Relaxed structures: Nb3Ba on amorphous HfO2

The learned potential PET-MAD made the oxide and the electrode by melting and quenching. DFT then relaxed the atoms toward forces of 0.1 eV/Å.

A periodic stack of oxide and electrode (Ba10Hf42Nb31O84), relaxed in r2SCAN:
167
Lattice="10.5 0 0 0 10.5 0 0 0 25.3131" pbc="T T T"
Hf 4.048 5.483 0.14
O 9.001 2.83 0.158
Hf 5.537 10.399 0.37
O 1.404 1.949 0.815
O 7.091 8.889 0.941
Hf 7.038 6.786 1.005
O 0.307 7.537 1.074
O 9.169 0.524 1.51
O 3.578 4.052 1.591
O 0.741 4.348 1.551
O 5.604 5.565 1.598
O 3.107 6.664 1.59
O 1.935 9.869 1.605
O 4.723 9.254 1.853
Hf 10.462 9.425 1.894
O 6.144 0.863 2.166
O 8.752 6.268 2.191
Hf 2.157 2.965 2.403
Hf 0.244 6.012 2.468
Hf 3.084 8.523 2.636
Hf 6.919 9.491 2.983
O 6.594 7.403 3.137
O 8.927 8.73 3.11
Hf 9.262 1.739 3.228
Hf 4.277 5.362 3.162
O 1.146 7.637 3.443
O 3.17 1.56 3.509
O 0.074 0.032 3.673
O 0.631 2.53 3.67
Hf 5.157 1.539 3.797
O 5.272 3.598 3.795
O 8.331 3.313 3.896
O 2.494 4.585 3.953
O 3.963 7.26 4.019
O 7.919 0.496 4.09
Hf 8.494 6.951 4.178
O 9.98 5.482 4.317
O 5.405 10.034 4.443
O 2.535 9.551 4.495
Hf 1.548 0.937 4.913
Hf 5.637 7.418 5.088
O 7.451 8.656 5.089
Hf 9.222 9.932 5.313
Hf 1.377 8.117 5.415
O 9.825 1.635 5.543
O 7.194 6.039 5.464
Hf 9.466 3.693 5.568
Hf 6.048 4.176 5.608
O 9.834 7.912 5.566
O 5.825 1.845 5.702
Hf 2.452 4.474 5.967
O 2.336 2.32 6.12
O 0.688 9.987 6.225
O 2.258 6.553 6.307
Hf 6.245 10.391 6.364
O 7.889 3.9 6.718
O 4.385 4.187 6.729
O 0.573 4.273 6.682
O 5.542 8.456 6.818
O 8.143 10.221 7.041
Ba 8.106 7.468 7.814
Ba 3.693 2.05 8.303
Ba 3.709 7.462 8.358
Ba 10.204 0.532 8.652
Ba 0.572 4.805 9.347
Ba 6.764 4.06 9.383
Ba 5.808 10.088 10.334
Nb 1.372 8.34 10.919
Nb 3.888 5.53 11.278
Nb 9.59 7.38 11.395
Nb 2.021 0.216 11.728
Nb 6.076 6.492 12.119
Nb 9.683 10.047 12.087
Nb 7.787 1.825 12.169
Nb 0.023 2.457 12.16
Nb 2.783 2.873 12.272
Nb 8.716 4.91 12.31
Nb 1.565 6.038 12.554
Nb 3.671 8.156 12.694
Nb 5.61 3.32 12.867
Nb 6.409 9.734 13.232
Nb 8.21 7.864 13.597
Nb 3.781 0.346 13.722
Nb 0.772 8.8 13.746
Nb 3.965 5.22 13.982
Nb 1.037 1.097 14.248
Nb 8.796 0.602 14.313
Nb 8.42 3.358 14.303
Nb 1.083 3.896 14.331
Nb 10.06 6.187 14.304
Nb 6.909 5.703 14.64
Nb 5.315 7.903 14.828
Nb 6.27 1.331 14.963
Nb 3.543 2.476 15.187
Nb 2.457 7.045 15.201
Nb 5.768 3.894 15.877
Nb 2.788 4.655 16.611
Nb 4.904 6.171 16.953
Ba 8.537 8.136 17.061
Ba 3.374 9.907 17.289
Ba 9.105 2.823 17.443
O 5.442 0.936 18.282
Hf 4.705 2.796 18.281
O 8.656 10.467 18.548
O 6.441 8.675 18.755
O 0.343 4.616 18.86
O 3.26 4.35 19.02
O 5.276 6.362 19.108
O 8.123 6.379 19.085
Hf 1.68 3.118 19.332
Hf 6.768 0.001 19.371
Hf 10.37 10.317 19.528
O 3.167 1.725 19.714
O 0.098 1.82 19.681
O 1.903 9.741 19.82
O 5.639 3.725 20.027
Hf 9.633 5.596 20.052
O 10.177 8.269 20.137
Hf 6.726 7.346 20.207
Hf 4.317 5.312 20.512
O 7.54 1.361 20.736
O 8.92 3.808 20.706
Hf 1.625 7.943 20.895
O 5.279 0.101 20.982
O 2.553 6.162 21.006
Hf 3.336 0.245 21.071
O 7.412 9.204 21.171
Hf 7.043 3.194 21.27
O 1.333 3.324 21.36
O 9.998 0.122 21.471
O 0.211 6.051 21.727
O 5.295 6.841 21.716
O 8.287 6.772 21.668
O 3.328 8.755 21.683
Hf 10.101 2.216 21.809
O 3.767 4.147 22.187
Hf 9.226 8.658 22.154
Hf 6.774 0.325 22.552
Hf 1.78 4.942 22.604
O 0.811 8.524 22.578
O 5.798 2.224 22.695
O 2.873 1.056 22.84
O 7.356 4.464 22.803
O 8.334 2.021 22.988
O 10.175 3.902 23.125
Hf 9.044 5.697 23.305
Hf 4.367 7.92 23.278
O 8.351 9.921 23.48
Hf 4.008 2.674 23.588
O 5.477 9.619 23.692
O 0.357 1.551 23.833
O 2.906 6.461 23.833
O 9.418 7.573 23.901
O 2.396 3.768 24.298
O 0.539 5.654 24.384
Hf 7.212 3.348 24.462
Hf 0.985 7.691 24.493
O 2.734 8.957 24.454
Hf 9.114 0.783 24.776
O 6.946 1.167 24.849
O 5.241 3.833 24.769
O 5.391 6.936 24.794
Hf 2.017 0.336 24.854
Hf 0.419 3.473 25.028
O 7.912 5.354 25.04
O 0.151 9.786 25.088
O 3.95 1.107 25.191

A periodic stack of oxide and electrode (Ba10Hf42Nb31O84), relaxed in r2SCAN:
167
Lattice="10.5 0 0 0 10.5 0 0 0 25.8199" pbc="T T T"
O 9.92 7.823 0.244
O 7.301 8.757 0.164
Hf 8.04 0.136 0.389
O 4.661 1.57 0.529
Hf 3.067 7.463 0.643
O 1.657 5.845 0.668
O 4.46 9.062 0.712
O 7.693 2.106 0.782
O 9.734 10.204 1.355
O 0.045 3.191 1.602
O 2.633 0.375 1.695
Hf 0.595 1.187 1.801
O 4.571 6.653 1.82
O 7.455 6.769 1.768
Hf 6.041 8.343 1.758
O 5.88 3.712 1.88
O 2.989 3.728 1.971
O 2.019 8.333 2.069
O 6.985 10.194 2.147
Hf 10.494 8.308 2.226
Hf 1.003 4.746 2.336
Hf 3.775 1.909 2.409
O 10.099 6.264 2.615
Hf 7.856 3.007 2.675
Hf 4.52 4.958 2.905
O 9.325 1.6 3.305
O 1.776 1.555 3.527
O 8.949 8.633 3.625
Hf 7.993 6.643 3.736
Hf 2.338 9.802 3.68
O 4.24 0.417 3.789
O 8.461 4.573 3.782
O 2.608 5.51 3.759
O 6.364 8.113 3.798
Hf 8.039 0.043 3.91
O 6.824 1.934 3.924
O 4.154 3.074 4.206
O 0.629 3.749 4.223
O 5.986 5.477 4.249
O 1.006 7.905 4.233
O 3.556 8.304 4.757
Hf 0.34 1.555 5.088
Hf 2.455 3.87 5.25
Hf 5.239 1.457 5.323
O 6.677 10.383 5.342
O 9.196 6.796 5.388
O 1.355 10.237 5.43
O 9.361 0.062 5.49
Hf 2.27 6.863 5.495
Hf 5.345 8.79 5.498
Hf 9.636 4.658 5.558
Hf 10.242 8.713 5.579
O 9.679 2.78 6.216
O 1.027 5.268 6.2
O 3.667 5.284 6.185
O 1.964 2.279 6.279
Hf 5.887 5.124 6.256
O 4.502 10.446 6.473
O 5.516 3.052 6.569
O 7.812 4.789 6.583
O 5.817 7.237 6.599
O 1.24 7.95 6.866
Ba 7.856 2.381 8.005
Ba 2.383 10.211 7.972
Ba 3.512 3.595 8.634
Ba 0.195 6.607 8.883
Ba 6.465 7.877 9.173
Nb 9.134 10.375 10.93
Nb 6.425 0.696 11.034
Nb 3.685 1.132 11.36
Nb 1.142 1.743 11.462
Nb 8.876 2.513 11.481
Nb 5.998 3.328 11.484
Nb 3.247 4.019 11.851
Nb 0.515 4.64 11.92
Nb 1.966 9.387 11.928
Nb 8.316 5.458 11.975
Nb 2.741 6.761 12.015
Nb 5.517 6.169 12.08
Nb 10.406 7.603 12.257
Nb 5.139 9.289 12.43
Nb 7.816 8.546 12.488
Nb 10.28 0.164 13.228
Nb 7.548 0.935 13.511
Nb 5.003 1.831 13.626
Nb 9.828 3.161 13.832
Nb 7.175 4.022 13.774
Nb 2.135 2.63 13.936
Nb 4.413 4.786 14.11
Nb 1.629 5.418 14.177
Nb 2.906 10.393 14.202
Nb 9.368 6.059 14.401
Nb 6.515 7.005 14.396
Nb 3.816 7.708 14.352
Nb 1.039 8.193 14.63
Nb 8.959 8.836 14.829
Nb 5.97 9.723 14.997
Nb 3.952 1.533 15.923
Ba 0.358 0.936 16.829
Ba 6.926 3.223 16.856
Ba 1.926 4.744 17.573
Ba 3.414 8.72 17.822
Ba 7.887 7.557 17.911
Hf 4.11 1.659 18.813
O 2.255 2.494 18.986
O 6.282 2.034 19.212
O 9.393 2.6 19.182
O 7.537 9.703 19.496
O 0.803 0.215 19.636
O 5.387 4.524 19.588
O 5.334 7.754 19.645
O 4.329 10.37 19.642
Hf 8.057 1.133 19.813
O 2.767 6.05 19.867
O 0.482 4.532 20.038
Hf 8.975 4.561 20.061
Hf 0.714 2.18 20.174
O 7.825 6.274 20.176
Hf 4.606 6.113 20.514
O 10.22 7.548 20.535
Hf 5.879 9.496 20.515
Hf 5.816 3.141 20.959
Hf 0.438 9.421 21.119
Hf 1.155 6.164 21.165
O 9.473 0.947 21.339
O 4.112 2.217 21.324
O 7.851 3.378 21.328
O 2.101 8.204 21.32
O 6.748 0.844 21.47
Hf 8.409 7.213 21.849
O 1.448 2.318 21.997
O 9.559 5.447 22.044
O 4.738 4.56 22.076
O 6.684 8.552 22.151
O 9.359 9.047 22.324
O 4.414 7.105 22.392
O 2.099 5.061 22.577
O 7.028 5.77 22.822
Hf 3.167 3.176 22.857
Hf 8.116 1.167 22.999
O 1.154 10.002 23.02
Hf 2.821 8.203 23.229
O 0.862 7.204 23.396
O 9.508 2.616 23.508
Hf 8.348 4.31 23.463
O 6.913 2.722 23.719
Hf 0.761 1.57 23.847
Hf 5.145 5.706 23.777
O 3.031 1.446 23.934
O 4.311 9.479 23.872
O 8.407 7.73 23.995
Hf 6.221 8.832 24.077
Hf 10.259 8.784 24.227
O 6.913 0.198 24.407
O 1.482 3.453 24.403
O 9.445 0.228 24.472
Hf 1.195 5.383 24.529
O 4.491 3.928 24.561
O 3.24 6.554 24.569
O 9.636 5.32 24.793
O 5.964 7.052 25.036
O 2.094 8.863 25.161
O 7.171 4.749 25.274
Hf 3.247 0.175 25.476
Hf 5.995 3.043 25.619
O 1.243 0.959 25.683
Hf 8.16 6.627 25.654

A periodic stack of oxide and electrode (Ba10Hf42Nb31O84), relaxed in r2SCAN:
167
Lattice="10.5 0 0 0 10.5 0 0 0 25.1293" pbc="T T T"
O 6.931 0.23 0.22
O 1.393 0.638 0.297
Hf 0.373 7.421 0.685
O 7.969 2.718 0.772
O 9.607 5.699 0.826
O 9.443 8.939 0.785
O 7.116 5.078 0.968
O 1.781 5.782 1.02
Hf 6.041 9.083 0.983
O 4.399 5.523 1.075
O 2.723 3.162 1.336
O 5.141 2.388 1.371
O 0.023 3.133 1.456
O 2.1 8.71 1.575
O 4.26 10.298 1.554
Hf 10.492 1.152 1.735
O 7.344 7.488 1.667
Hf 6.843 1.445 1.903
Hf 8.769 4.197 2.031
Hf 5.963 6.045 2.28
O 5.008 7.912 2.495
Hf 2.982 4.825 2.579
O 7.048 9.958 2.631
Hf 3.67 1.62 2.674
O 10.479 7.528 2.711
Hf 8.716 8.711 2.831
O 1.673 0.961 2.861
Hf 3.389 8.907 3.031
O 8.331 2.22 3.122
O 9.801 10.386 3.255
O 7.084 4.726 3.509
O 5.608 1.654 3.714
O 3.694 3.289 3.736
O 9.651 4.862 3.711
O 4.594 5.571 3.774
O 1.677 5.11 4.063
O 3.676 0.038 4.155
O 2.857 7.482 4.357
Hf 0.799 7.082 4.465
O 8.44 7.49 4.471
Hf 0.814 0.5 4.769
Hf 5.48 3.768 4.768
Hf 8.498 1.841 5.146
Hf 8.386 5.537 5.136
O 0.67 8.939 5.199
Hf 5.479 0.28 5.314
Hf 0.582 3.802 5.298
O 7.446 0.109 5.512
O 1.924 2.025 5.477
Hf 4.63 6.925 5.523
O 5.249 8.776 5.618
O 6.744 2.699 5.816
O 6.337 5.679 5.784
O 10.363 6.082 5.917
O 9.15 3.675 5.951
O 9.928 0.809 6.244
O 4.282 3.902 6.384
O 4.412 0.964 6.831
Ba 8.954 8.931 6.827
Hf 3.085 2.515 7.065
O 1.372 3.73 7.184
O 3.76 6.879 7.184
Ba 1.608 5.976 8.33
Ba 6.13 4.545 8.356
Ba 4.049 9.2 8.379
Ba 10.395 2.04 8.821
Nb 9.36 5.478 10.386
Ba 6.744 0.488 10.905
Nb 3.23 3.25 11.269
Nb 8.088 3.709 11.285
Nb 6.779 6.713 11.34
Nb 9.524 7.831 11.268
Nb 4.119 5.879 11.398
Nb 2.459 0.554 11.459
Nb 1.968 8.271 11.536
Nb 1.322 5.599 11.982
Nb 0.442 3.208 12.216
Nb 4.631 8.689 12.203
Nb -0.001 10.438 12.416
Nb 5.896 4.192 12.673
Nb 8.721 5.516 13.209
Nb 7.824 8.458 13.25
Nb 4.331 1.216 13.279
Nb 0.245 7.547 13.766
Nb 3.345 4.071 13.872
Nb 3.099 6.893 13.996
Nb 5.817 6.454 14.09
Nb 2.421 9.509 14.108
Nb 1.514 1.631 14.192
Ba 8.413 2.065 14.29
Nb 5.488 9.336 14.693
Nb 0.864 4.651 14.773
Nb 10.05 9.729 14.97
Nb 3.832 0.809 15.959
Ba 5.94 3.495 16.349
Nb 3.226 5.447 16.442
Nb 1.326 7.615 16.389
Nb 3.936 8.178 16.553
Nb 2.289 2.966 16.717
Ba 8.424 6.739 16.685
Nb 1.471 10.423 16.729
Ba 8.1 0.224 17.816
O 4.264 4.322 18.207
O 0.388 6.957 18.227
O 4.582 8.191 18.526
O 1.44 3.124 18.682
O 0.568 0.163 18.75
O 9.404 4.6 18.808
Hf 0.955 5.128 18.83
O 6.865 6.21 18.934
Hf 4.665 6.22 19.058
O 6.616 2.742 19.176
Hf 0.58 8.688 19.239
O 8.972 8.674 19.298
Hf 4.548 2.858 19.62
Hf 7.706 4.488 19.744
Hf 0.47 1.807 19.823
O 2.726 5.868 19.909
O 6.433 10.27 19.894
O 3.683 0.968 20.021
O 9.014 1.634 19.992
Hf 4.44 9.598 19.955
Hf 7.542 7.816 20.364
O 2.272 8.984 20.457
O 5.409 4.735 20.592
O 5.486 7.673 20.801
Hf 7.192 1.41 20.935
O 0.63 4.639 21.037
O 3.146 3.223 21.107
O 8.29 6.071 21.12
O 0.287 7.334 21.357
O 1.24 1.387 21.561
O 5.377 2.119 21.566
O 7.683 3.432 21.571
Hf 2.576 5.009 21.702
O 4.584 9.864 22.009
O 7.492 8.773 22.131
Hf 3.476 1.308 22.154
Hf 9.934 5.733 22.338
Hf 1.645 8.434 22.322
Hf 6.1 4.524 22.528
O 3.255 7.049 22.507
O 7.955 0.955 22.774
Hf 5.557 8.238 22.806
O 10.339 9.739 22.983
O 2.309 10.255 23.111
O 4.102 4.674 23.248
O 6.16 6.326 23.429
Hf 0.631 1.108 23.523
O 8.303 4.824 23.541
O 1.367 5.428 23.479
O 2.272 2.634 23.741
O 10.242 3.054 23.669
Hf 8.223 2.656 23.94
O 9.609 7.156 23.883
Hf 8.562 9.746 23.945
O 6.152 3.182 23.984
O 4.122 1.081 24.213
O 1.821 7.999 24.403
Hf 3.189 6.166 24.504
O 7.067 8.362 24.475
O 4.514 8.447 24.692
O 9.459 0.939 24.839
Hf 4.163 3.046 24.783
Hf 7.9 6.415 24.782
Hf 1.22 3.944 24.991
Hf 2.965 9.847 25.041

A periodic stack of oxide and electrode (Ba10Hf42Nb31O84), relaxed in r2SCAN:
167
Lattice="10.5 0 0 0 10.5 0 0 0 25.6233" pbc="T T T"
O 9.886 0.63 0.024
Hf 6.082 4.562 0.214
O 9.334 8.697 0.23
O 5.042 0.461 0.291
Hf 3.614 1.998 0.429
Hf 4.029 7.383 0.641
Hf 7.854 7.349 0.74
O 1.699 1.394 0.789
O 9.359 3.091 1.143
O 7.568 0.054 1.228
O 2.271 6.486 1.223
O 9.757 6.395 1.253
O 5.943 8.011 1.344
O 4.748 5.686 1.57
O 1.07 9.492 1.586
O 6.109 3.123 1.729
O 3.659 9.025 1.709
O 7.362 5.522 1.83
O 3.368 3.363 1.882
Hf 5.594 9.992 2.026
Hf 7.873 1.997 2.074
Hf 9.61 9.657 2.07
Hf 9.436 4.8 2.411
O 3.926 0.963 2.503
O 8.242 8.269 2.624
Hf 2.94 5.133 2.735
Hf 2.424 10.193 2.968
O 9.284 0.831 3.076
O 0.778 4.137 3.054
O 6.433 1.177 3.364
Hf 5.867 5.561 3.41
O 8.383 3.357 3.496
Hf 4.747 2.732 3.558
O 5.442 9.318 3.922
O 10.448 9.072 3.961
O 1.357 1.038 4.125
O 9.073 5.912 4.121
O 4.001 6.394 4.059
O 3.063 3.833 4.527
O 1.301 6.359 4.548
Hf 1.216 2.978 4.597
O 6.167 3.987 4.639
Hf 8.277 7.872 4.581
O 2.795 9.089 4.561
O 6.498 7.031 4.929
Hf 9.918 0.299 5.057
O 4.582 1.567 5.233
O 8.105 9.825 5.214
Hf 6.096 0.31 5.275
O 9.857 2.304 5.435
Hf 4.515 8.057 5.364
Hf 7.934 3.228 5.488
Hf 1.221 8.222 5.625
Hf 10.227 5.664 5.844
Hf 2.813 5.707 5.919
O 9.583 7.546 6.103
O 1.144 4.185 6.255
O 7.156 1.689 6.38
O 0.522 9.965 6.509
O 8.6 4.689 6.635
O 5.267 9.486 6.593
O 4.446 6.429 6.745
O 1.265 6.611 7.073
Ba 6.704 6.261 7.852
Ba 4.933 0.88 8.524
Ba 0.833 4.954 9.227
Ba 10.49 10.261 9.154
Nb 4.077 7.875 10.603
Nb 7.116 2.704 11.134
Nb 8.292 5.391 11.264
Nb 6.995 8.049 11.347
Nb 5.684 5.344 11.404
Nb 3.025 10.187 11.569
Nb 1.727 2.079 11.766
Nb 9.513 7.795 11.802
Nb 3.058 5.168 11.931
Nb 4.518 2.614 12.017
Nb 9.687 2.811 12.052
Nb 1.736 7.54 12.058
Nb 5.57 10.334 12.146
Nb 8.403 0.428 12.423
Nb 0.496 10.094 12.875
Nb 0.052 5.35 13.056
Nb 4.652 7.549 13.078
Nb 7.437 3.642 13.491
Nb 7.425 6.283 13.816
Nb 2.021 3.627 13.893
Nb 7.578 8.866 13.914
Nb 3.394 1.271 13.965
Nb 4.759 4.706 14.137
Nb 6.368 1.276 14.215
Nb 10.307 7.889 14.471
Nb 2.631 9.052 14.542
Nb 2.284 6.486 14.734
Nb 5.152 9.697 15.147
Nb 5.213 7.04 15.626
Ba 10.01 1.446 15.669
Ba 9.409 5.422 16.625
Nb 1.156 8.745 16.964
Ba 2.283 4.651 17.377
Nb 3.439 7.855 17.397
Ba 3.571 0.999 17.497
O 1.131 0.226 17.551
Ba 7.809 9.287 17.639
Ba 6.024 4.257 17.669
O 9.066 1.412 18.223
Hf 0.233 0.671 19.212
O 8.234 4.204 19.309
O 3.839 4.055 19.434
O 0.735 5.433 19.395
O 6.078 2.279 19.533
O 3.977 7.916 19.543
Hf 0.423 7.42 19.622
Hf 8.099 2.255 19.796
O 6.535 9.401 19.901
O 6.124 5.813 19.965
O 8.924 7.523 20.045
O 3.771 0.632 20.246
Hf 4.191 5.985 20.239
O 8.971 0.135 20.429
O 10.122 2.545 20.598
Hf 4.426 2.565 20.64
Hf 7.961 5.65 20.75
Hf 4.692 9.354 20.694
Hf 0.935 4.179 20.92
O 1 0.425 21.131
O 1.341 7.848 21.281
Hf 7.907 9.041 21.306
O 2.612 5.407 21.648
O 7.758 1.917 21.808
O 2.445 2.844 21.817
O 9.909 5.072 21.797
O 4.511 7.101 22.015
O 4.957 3.868 22.108
O 7.494 7.177 22.123
Hf 9.785 1.188 22.184
O 7.444 4.532 22.346
O 3.364 9.471 22.325
Hf 2.512 0.845 22.387
O 6.038 9.265 22.38
O 4.72 1.35 22.566
Hf 2.571 7.533 22.767
O 8.917 9.961 22.931
Hf 6.473 2.751 23.16
O 9.756 2.817 23.516
Hf 3.407 4.366 23.508
Hf 6.02 7.209 23.509
O 0.825 0.885 23.606
Hf 9 4.87 23.718
O 9.745 6.692 23.983
Hf 5.036 10.274 23.963
O 6.799 0.921 24.118
O 2.26 5.964 24.09
O 3.079 0.41 24.44
O 4.384 8.278 24.444
O 4.846 5.693 24.48
O 1.55 8.37 24.464
O 2.31 3.143 24.669
O 7.471 3.573 24.727
O 6.968 8.633 24.713
O 4.856 3.179 24.767
O 7.3 6.066 24.85
Hf 8.218 10.191 24.822
O 0.106 4.62 25.133
Hf 0.312 2.629 25.266
Hf 0.646 6.595 25.334
Hf 1.271 10.2 25.263

A periodic stack of oxide and electrode (Ba10Hf42Nb31O84), relaxed in r2SCAN:
167
Lattice="10.5 0 0 0 10.5 0 0 0 25.721" pbc="T T T"
Hf 1.549 1.169 0.128
O 8.078 5.063 0.178
Hf 6.403 3.723 0.274
O 10.037 1.464 0.571
Hf 0.553 8.086 0.718
O 9.293 9.194 0.724
O 1.512 9.93 1.189
O 6.951 10.346 1.284
O 10.077 4.088 1.439
O 2.611 5.111 1.649
O 7.736 7.293 1.678
O 4.396 9.792 1.675
O 5.841 2.278 1.773
O 6.344 4.92 1.972
O 1.523 2.098 2.107
O 10.272 6.636 2.068
O 2.107 7.69 2.11
Hf 8.574 5.383 2.207
Hf 9.911 2.328 2.517
Hf 8.213 9.059 2.58
Hf 5.67 0.509 2.899
Hf 2.763 9.436 2.936
O 9.158 0.467 2.964
O 8.215 3.393 3.005
Hf 1.399 5.956 3.004
Hf 6.121 3.549 3.372
O 3.805 0.813 3.59
O 6.635 9.443 3.835
Hf 2.336 2.203 3.914
O 4.124 3.449 4.005
O 1.515 0.029 4.191
O 1.32 4.269 4.197
O 8.706 5.813 4.17
O 3.772 8.405 4.341
O 6.436 1.702 4.365
O 9.095 8.827 4.375
O 0.089 2.139 4.492
O 1.195 7.144 4.629
Hf 10.101 0.096 4.932
O 6.375 4.205 5.328
O 6.354 7.015 5.389
Hf 7.366 8.826 5.725
Hf 7.835 5.687 5.849
O 2.495 2.715 5.995
Hf 0.39 3.713 5.999
Hf 4.315 3.714 6
Hf 4.364 7.582 5.975
O 8.167 0.336 6.07
Hf 7.333 2.279 6.147
O 8.838 3.737 6.139
Hf 0.635 7.527 6.381
O 4.066 5.585 6.506
O 0.277 9.538 6.54
O 8.69 7.427 6.63
O 5.582 9.006 6.819
O 5.489 2.433 6.999
O 0.514 5.497 7.017
O 2.563 7.877 7.044
Ba 2.618 0.246 7.323
Ba 9.457 0.544 8.679
Ba 2.69 5.77 8.867
Ba 6.25 3.265 9.56
Ba 9.396 5.627 9.587
Ba 5.816 8.978 9.659
Nb 2.154 2.251 10.688
Nb 0.824 10.494 11.238
Nb 4.972 1.598 11.811
Nb 9.934 2.563 12.204
Nb 4.012 4.472 12.22
Nb 6.508 6.236 12.204
Nb 7.991 0.586 12.313
Nb 1.397 4.624 12.35
Nb 3.485 7.168 12.309
Nb 0.897 7.886 12.254
Nb 8.822 8.438 12.313
Nb 3.273 9.923 12.516
Nb 7.42 3.421 12.963
Nb 2.419 1.951 13.12
Nb 9.661 5.583 13.126
Nb 5.955 8.813 13.19
Nb 0.2 0.034 13.769
Nb 5.647 0.825 14.1
Nb 5.189 3.458 14.335
Nb 7.49 6.424 14.436
Nb 4.718 6.29 14.535
Nb 1.879 6.314 14.656
Nb 0.099 2.948 14.794
Nb 10.203 7.895 14.821
Nb 8.325 1.671 14.908
Nb 2.607 8.876 14.93
Nb 8.11 9.339 14.903
Nb 2.641 3.868 15.169
Nb 2.553 1.029 15.62
Nb 10.342 0.326 16.537
Ba 5.68 9.576 17.12
Ba 9.672 5.701 17.241
Nb 0.982 2.521 17.482
Ba 5.725 3.463 17.549
Ba 3.009 6.26 18.085
Hf 2.293 10.465 18.487
O 0.266 9.934 18.748
O 10.316 3.721 18.963
O 7.499 5.11 19.01
O 9.098 7.812 19.013
O 7.296 1.735 19.107
O 2.065 1.795 19.22
O 5.28 7.425 19.19
Hf 8.781 0.138 19.273
O 0.787 6.381 19.523
Hf 7.337 7.094 19.455
O 2.451 8.573 19.533
O 4.358 10.371 19.529
O 7.063 9.557 19.739
O 4.741 2.643 19.765
Hf 8.473 3.388 19.834
Hf 0.363 8.286 20.034
Hf 5.798 1.077 20.388
O 2.785 4.549 20.414
Hf 4.362 8.57 20.475
O 9.431 1.635 20.575
Hf 0.623 4.715 20.651
Hf 3.052 2.473 20.888
O 9.187 4.801 21.13
O 9.43 9.637 21.051
O 7.664 7.051 21.375
O 7.248 3.295 21.544
O 1.903 0.259 21.637
O 1.101 2.861 21.568
O 7.098 0.651 21.869
O 4.48 1.408 22.027
O 5.275 5.867 21.98
O 5.729 8.768 22.046
O 3.35 7.725 22.051
O 0.706 8.184 22.063
Hf 0.175 1.262 22.178
Hf 3.27 5.496 22.188
Hf 7.805 9.212 22.175
Hf 7.297 5.239 22.399
O 1.225 5.625 22.38
O 3.363 3.592 22.824
Hf 2.067 9.289 23.108
Hf 7.611 2.051 23.231
O 9.582 2.592 23.415
Hf 10.439 6.858 23.579
Hf 5.039 7.48 23.557
O 8.709 8.043 23.574
O 9.012 5.326 23.651
O 8.534 0.139 23.755
O 6.298 3.554 23.809
Hf 4.493 2.331 23.901
O 0.981 0.357 24.021
O 6.574 6.224 24.081
O 3.577 6.096 24.204
O 3.834 9.09 24.229
O 6.048 1.027 24.49
O 1.256 8.143 24.585
O 6.273 8.56 24.941
O 0.758 5.543 25.043
Hf 9.897 3.969 25.073
O 3.515 1.071 25.171
O 1.416 3.125 25.156
Hf 7.928 7.152 25.31
O 7.951 2.476 25.454
O 4.407 3.675 25.507
Hf 2.622 4.76 25.499
Hf 5.039 10.068 25.51
Hf 8.447 0.428 25.7
